Relaxed surfaces of SnB4O7 (P2/c)

Miller indices refer to the conventional cell with roughly a = 10.2 Å, b = 4.4 Å, c = 6.1 Å, beta = 101.1°. A slab's termination, or an adsorbate's site, needn't be the most stable one. Unless it was free, the lattice is the bulk crystal's, which may come from another functional.

A (001) slab (16 B, 28 O and 4 Sn atoms), relaxed in r2SCAN with the first 24 atoms held:
48
Lattice="4.3879 0 0 0 10.0758 0 0 0 24.7724" pbc="T T F"
O 4.143 0.316 10.083
O 0.167 5.381 10.555
O 2.36 4.536 10.786
B 1.5 5.602 10.752
B 3.721 9.314 10.783
Sn 1.122 1.821 10.915
O 2.009 6.859 10.915
B 3.721 4.405 11.046
O 2.36 9.182 11.043
B 1.5 8.116 11.077
O 0.167 8.337 11.274
O 4.143 3.327 11.746
O 0.244 1.044 13.027
O 4.221 6.109 13.498
O 2.028 5.265 13.73
B 2.888 6.331 13.696
B 0.667 10.042 13.727
Sn 3.266 2.55 13.858
O 2.379 7.588 13.858
B 0.667 5.133 13.989
B 2.888 8.845 14.02
O 2.028 9.91 13.986
O 4.221 9.066 14.218
O 0.244 4.055 14.689
O 0.163 4.487 7.467
O 0.745 9.741 7.456
B 3.228 4.738 7.712
O 2.78 6.021 7.826
B 1.135 8.523 7.81
O 2.354 3.698 7.852
Sn 3.554 0.883 7.992
B 3.352 7.253 7.952
O 0.318 7.428 8.038
O 2.523 8.348 8
B 0.99 3.561 8.054
O 0.53 2.51 8.783
O 3.858 1.861 15.99
B 3.398 0.81 16.719
O 4.07 7.019 16.735
Sn 0.834 3.488 16.78
O 1.865 6.098 16.772
B 1.036 7.194 16.82
O 2.034 0.673 16.921
O 1.608 8.426 16.947
B 3.253 5.924 16.962
B 1.16 9.709 17.06
O 3.643 4.706 17.317
O 4.225 9.96 17.305

A (100) slab (16 B, 28 O and 4 Sn atoms), relaxed in r2SCAN:
48
Lattice="4.3879 0 0 0 6.0645 0 0 0 33.8414" pbc="T T F"
Sn 1.273 1.451 7.674
O 4.072 0.355 8.432
O 0.322 2.997 8.618
B 3.648 0.723 9.638
B 0.717 3.711 9.677
O 2.246 0.97 9.796
O 2.057 4.07 9.823
O 0.056 0.919 10.742
O 4.251 4.081 10.694
B 2.921 3.827 10.845
B 1.394 0.719 10.88
O 1.967 0.304 12.037
O 2.409 3.34 12.027
B 2.911 2.875 13.204
B 1.475 5.897 13.226
O 4.243 2.615 13.377
O 0.145 5.642 13.393
O 2.051 2.657 14.251
O 2.339 5.689 14.263
B 0.688 2.867 14.441
B 3.701 5.897 14.457
O 4.127 0.253 15.668
O 0.261 3.282 15.657
Sn 3.269 2.129 16.91
Sn 1.119 5.158 16.932
O 0.261 0.97 18.173
O 4.127 4.005 18.184
B 0.687 1.39 19.385
B 3.7 4.421 19.4
O 2.049 1.599 19.579
O 2.337 4.631 19.59
O 4.243 1.645 20.449
O 0.145 4.672 20.464
B 2.913 1.39 20.616
B 1.477 4.412 20.638
O 2.421 0.919 21.805
O 1.979 3.947 21.815
B 2.994 0.504 22.961
B 1.467 3.461 22.996
O 4.332 0.304 23.099
O 0.137 3.206 23.147
O 2.142 0.253 24.046
O 2.331 3.218 24.019
B 0.74 0.5 24.204
B 3.671 3.576 24.164
O 4.066 4.29 25.223
O 0.316 0.868 25.41
Sn 3.115 5.837 26.168
